Relaxed structures: Fm-3m Li2Se(110) on I4/mmm Bi2O2Se(103)

4 cells of Li2Se(110) on 3 of Bi2O2Se(103), with [1-11] along [3-3-1]; the film is strained by +0.3% and −2.1% in the plane and +0.5% along its normal. The learned potential PET-MAD placed the film on the substrate, for up to three pairs of terminations. DFT then relaxed up to 6 Å on each side of the interface, with the rest of the substrate held and the rest of the film rigid, and the same atoms of each slab alone.

The interface (48 Bi, 72 Li, 48 O and 60 Se atoms), relaxed in r2SCAN+rVV10:
228
Lattice="-5.8267 -8.4443 0 5.8267 -8.4443 0 0 0 53.76" pbc="T T F"
O -1.971 -10.204 6.939
O 1.914 -10.204 6.939
O -0.029 -1.759 6.939
Bi -1.965 -12.443 7.468
Bi 1.919 -12.443 7.468
Bi -0.023 -3.998 7.468
Se -0.012 -14.897 7.733
Se -1.955 -6.453 7.733
Se 1.93 -6.453 7.733
Bi -3.964 -9.367 7.772
Bi -0.08 -9.367 7.772
Bi 3.804 -9.367 7.772
O -0.02 -11.511 8.277
O -1.963 -3.067 8.277
O 1.922 -3.067 8.277
O -1.952 -12.75 9.663
O 1.933 -12.75 9.663
O -0.009 -4.306 9.663
Bi -3.889 -6.596 10.066
Bi -0.004 -6.596 10.066
Bi 3.88 -6.596 10.066
Se -1.916 -9.255 10.296
Se 1.968 -9.255 10.296
Se 0.026 -0.81 10.296
Bi -0.011 -11.906 10.616
Bi -1.953 -3.462 10.616
Bi 1.931 -3.462 10.616
O -0.008 -14.091 11.084
O -1.95 -5.647 11.084
O 1.934 -5.647 11.084
O -3.885 -7.039 12.448
O 0 -7.039 12.448
O 3.885 -7.039 12.448
Bi -3.884 -9.292 12.983
Bi 0 -9.292 12.983
Bi 3.885 -9.292 12.983
Se -1.942 -11.931 13.151
Se 1.942 -11.931 13.151
Se 0 -3.487 13.151
Bi 0 -14.57 13.318
Bi -1.942 -6.126 13.318
Bi 1.942 -6.126 13.318
O 0 -16.823 13.854
O -1.942 -8.379 13.854
O 1.942 -8.379 13.854
O -3.884 -9.719 15.26
O 0 -9.719 15.26
O 3.885 -9.719 15.26
Bi 0 -11.972 15.795
Bi -1.942 -3.528 15.795
Bi 1.942 -3.528 15.795
Se -3.884 -6.167 15.962
Se 0 -6.167 15.962
Se 3.885 -6.167 15.962
Bi -1.942 -8.806 16.13
Bi 1.942 -8.806 16.13
Bi 0 -0.362 16.13
O -1.942 -11.059 16.665
O 1.942 -11.059 16.665
O 0 -2.615 16.665
O 0 -12.4 18.071
O -1.942 -3.955 18.071
O 1.942 -3.955 18.071
Bi 0 -14.653 18.607
Bi -1.942 -6.208 18.607
Bi 1.942 -6.208 18.607
Se -3.884 -8.848 18.774
Se 0 -8.848 18.774
Se 3.885 -8.848 18.774
Bi -1.942 -11.487 18.941
Bi 1.942 -11.487 18.941
Bi 0 -3.042 18.941
O -1.942 -13.74 19.477
O 1.942 -13.74 19.477
O 0 -5.295 19.477
O 0 -15.08 20.883
O -1.942 -6.636 20.883
O 1.942 -6.636 20.883
Bi -1.942 -8.889 21.418
Bi 1.942 -8.889 21.418
Bi 0 -0.444 21.418
Se 0 -11.528 21.586
Se -1.942 -3.084 21.586
Se 1.942 -3.084 21.586
Bi -3.885 -5.723 21.753
Bi 0 -5.723 21.753
Bi 3.885 -5.723 21.753
O -3.884 -7.976 22.288
O 0 -7.976 22.288
O 3.885 -7.976 22.288
O -1.951 -9.318 23.664
O 1.955 -9.287 23.695
O 0.02 -0.866 23.674
Bi 1.962 -11.497 24.119
Bi -1.941 -11.649 24.283
Se -1.937 -5.771 24.349
Bi 0.047 -3.19 24.282
Se -0.067 -14.185 24.497
Bi -0.088 -8.367 24.543
Bi 3.936 -8.422 24.508
Bi -3.856 -8.434 24.589
Se 1.902 -5.767 24.556
O -0.018 -10.649 25.001
O 3.926 -10.646 24.981
O -3.869 -10.672 25.14
O 2.002 -11.925 26.313
O 0.04 -3.493 26.544
O -1.947 -12.021 26.579
Bi -3.642 -5.589 26.81
Se -1.906 -8.559 27.052
Se -5.696 -8.426 27.153
Bi -1.353 -14.524 27.317
Bi -0.054 -10.969 27.267
Bi 3.981 -11.044 27.301
Bi -3.835 -11.154 27.383
Bi 0.308 -6.031 27.534
Se 1.922 -8.406 27.704
O 0.332 -13.289 27.929
O -2.143 -4.667 28.02
O 1.734 -4.676 28.524
Li -2.266 -8.64 29.689
Li 0.3 -13.062 29.841
Li -5.507 -8.628 29.805
Li 0.519 -8.779 29.944
Li 3.315 -8.716 29.941
Li -2.233 -4.58 29.889
Li 3.097 -4.617 29.936
Se -1.119 -10.904 30.038
Se -1.195 -15.058 30.138
Se -0.749 -6.622 30.11
Li 0.583 -4.406 30.084
Se -0.909 -2.357 30.111
Se -3.878 -8.677 31.924
Se 1.934 -12.971 31.953
Li 0.474 -15.048 32.078
Li 0.444 -10.887 32.062
Li 3.382 -10.862 32.099
Li -2.478 -10.82 32.115
Se 1.915 -8.785 32.105
Li -2.429 -6.607 32.079
Li 0.557 -6.62 32.198
Li 3.295 -6.615 32.207
Se 1.922 -4.471 32.205
Li 0.508 -2.341 32.157
Se -0.972 -15.063 34.207
Li -2.422 -12.934 34.238
Li 0.487 -12.95 34.165
Se -0.985 -10.837 34.205
Li 0.463 -8.751 34.208
Li -5.341 -8.709 34.169
Li -2.451 -8.718 34.161
Li 3.388 -8.746 34.209
Se -0.999 -6.619 34.209
Li -2.454 -4.506 34.168
Li 0.447 -4.493 34.241
Se -0.987 -2.386 34.22
Li 0.471 -15.059 36.32
Se 1.928 -12.948 36.32
Li -2.442 -10.837 36.32
Li 0.471 -10.837 36.32
Li 3.385 -10.837 36.32
Se -3.899 -8.726 36.32
Se 1.928 -8.726 36.32
Li -2.442 -6.615 36.32
Li 0.471 -6.615 36.32
Li 3.385 -6.615 36.32
Se 1.928 -4.504 36.32
Li 0.471 -2.393 36.32
Se -0.985 -15.059 38.437
Li -2.442 -12.948 38.437
Li 0.471 -12.948 38.437
Se -0.985 -10.837 38.437
Li -5.356 -8.726 38.437
Li -2.442 -8.726 38.437
Li 0.471 -8.726 38.437
Li 3.385 -8.726 38.437
Se -0.986 -6.615 38.437
Li -2.442 -4.504 38.437
Li 0.471 -4.504 38.437
Se -0.985 -2.393 38.437
Li 0.471 -15.059 40.553
Se 1.928 -12.948 40.553
Li -2.442 -10.837 40.553
Li 0.471 -10.837 40.553
Li 3.385 -10.837 40.553
Se -3.899 -8.726 40.553
Se 1.928 -8.726 40.553
Li -2.442 -6.615 40.553
Li 0.471 -6.615 40.553
Li 3.385 -6.615 40.553
Se 1.928 -4.504 40.553
Li 0.471 -2.393 40.553
Se -0.988 -15.06 42.642
Se -0.988 -10.837 42.642
Se -0.988 -6.615 42.642
Se -0.988 -2.393 42.642
Li 0.466 -12.95 42.655
Li -2.439 -12.945 42.657
Li -5.361 -8.728 42.655
Li -2.439 -8.723 42.657
Li 0.466 -8.728 42.655
Li 3.388 -8.723 42.657
Li -2.439 -4.501 42.657
Li 0.466 -4.506 42.655
Li 0.437 -15.06 44.767
Se 1.924 -12.949 44.794
Li -2.429 -10.837 44.766
Li 0.437 -10.838 44.767
Li 3.398 -10.837 44.766
Se -3.903 -8.726 44.794
Se 1.924 -8.726 44.794
Li -2.429 -6.615 44.766
Li 0.437 -6.616 44.767
Li 3.398 -6.615 44.766
Se 1.923 -4.504 44.794
Li 0.437 -2.393 44.767
Li -2.296 -12.947 46.755
Li 0.311 -12.95 46.754
Li -5.516 -8.727 46.754
Li -2.297 -8.725 46.755
Li 0.311 -8.727 46.754
Li 3.53 -8.725 46.755
Li -2.296 -4.503 46.755
Li 0.311 -4.505 46.754
Se -0.993 -15.062 46.871
Se -0.993 -10.84 46.871
Se -0.993 -6.617 46.871
Se -0.993 -2.395 46.871

The strained slab of Fm-3m Li2Se(110) alone (72 Li and 36 Se atoms), relaxed in r2SCAN+rVV10:
108
Lattice="-5.8267 -8.4443 0 5.8267 -8.4443 0 0 0 30.24" pbc="T T F"
Se -0.987 -15.06 6.689
Se -0.988 -10.842 6.69
Se -0.99 -6.617 6.689
Se -0.987 -2.395 6.69
Li 0.317 -12.951 6.814
Li -2.3 -12.947 6.807
Li -5.51 -8.726 6.814
Li -2.299 -8.727 6.806
Li 0.313 -8.726 6.817
Li 3.533 -8.725 6.806
Li -2.299 -4.501 6.805
Li 0.316 -4.508 6.813
Li 0.45 -15.06 8.787
Se 1.928 -12.949 8.766
Li -2.423 -10.838 8.788
Li 0.451 -10.839 8.788
Li 3.403 -10.84 8.788
Se -3.899 -8.728 8.766
Se 1.928 -8.727 8.763
Li -2.423 -6.617 8.789
Li 0.447 -6.617 8.787
Li 3.406 -6.618 8.788
Se 1.927 -4.507 8.763
Li 0.448 -2.394 8.787
Se -0.984 -15.06 10.913
Li 0.469 -12.95 10.902
Li -2.438 -12.949 10.9
Se -0.983 -10.839 10.913
Li -5.359 -8.728 10.902
Li -2.437 -8.726 10.901
Li 0.47 -8.728 10.901
Li 3.388 -8.726 10.9
Se -0.983 -6.617 10.913
Li -2.438 -4.504 10.901
Li 0.469 -4.506 10.901
Se -0.984 -2.394 10.913
Li 0.475 -15.061 13.001
Se 1.931 -12.95 13.001
Li -2.439 -10.838 13.001
Li 0.475 -10.838 13.001
Li 3.388 -10.838 13.001
Se -3.895 -8.727 13.001
Se 1.931 -8.727 13.001
Li -2.439 -6.616 13.001
Li 0.475 -6.616 13.001
Li 3.388 -6.616 13.001
Se 1.931 -4.505 13.001
Li 0.475 -2.394 13.001
Se -0.982 -15.061 15.117
Li -2.439 -12.95 15.117
Li 0.475 -12.95 15.117
Se -0.982 -10.838 15.117
Li -5.352 -8.727 15.117
Li -2.439 -8.727 15.117
Li 0.475 -8.727 15.117
Li 3.388 -8.727 15.117
Se -0.982 -6.616 15.117
Li -2.439 -4.505 15.117
Li 0.475 -4.505 15.117
Se -0.982 -2.394 15.117
Li 0.475 -15.061 17.234
Se 1.931 -12.95 17.234
Li -2.439 -10.838 17.234
Li 0.475 -10.838 17.234
Li 3.388 -10.838 17.234
Se -3.895 -8.727 17.234
Se 1.931 -8.727 17.234
Li -2.439 -6.616 17.234
Li 0.475 -6.616 17.234
Li 3.388 -6.616 17.234
Se 1.931 -4.505 17.234
Li 0.475 -2.394 17.234
Se -0.984 -15.061 19.322
Li 0.47 -12.952 19.336
Li -2.435 -12.947 19.337
Se -0.984 -10.839 19.322
Li -5.357 -8.73 19.336
Li -2.436 -8.725 19.337
Li 0.47 -8.73 19.336
Li 3.391 -8.724 19.337
Se -0.984 -6.617 19.322
Li -2.436 -4.502 19.337
Li 0.47 -4.508 19.336
Se -0.984 -2.395 19.322
Li 0.441 -15.061 21.447
Li -2.425 -10.839 21.447
Li 0.441 -10.839 21.447
Li 3.401 -10.839 21.447
Li -2.425 -6.617 21.447
Li 0.441 -6.617 21.447
Li 3.401 -6.617 21.447
Li 0.441 -2.395 21.447
Se 1.927 -12.95 21.474
Se -3.9 -8.728 21.474
Se 1.927 -8.728 21.474
Se 1.927 -4.506 21.474
Li 0.314 -12.951 23.435
Li -2.293 -12.948 23.435
Li -5.513 -8.729 23.435
Li -2.293 -8.726 23.435
Li 0.314 -8.729 23.435
Li 3.534 -8.726 23.435
Li -2.293 -4.504 23.435
Li 0.314 -4.507 23.435
Se -0.989 -15.063 23.551
Se -0.989 -10.841 23.551
Se -0.989 -6.619 23.551
Se -0.989 -2.397 23.551
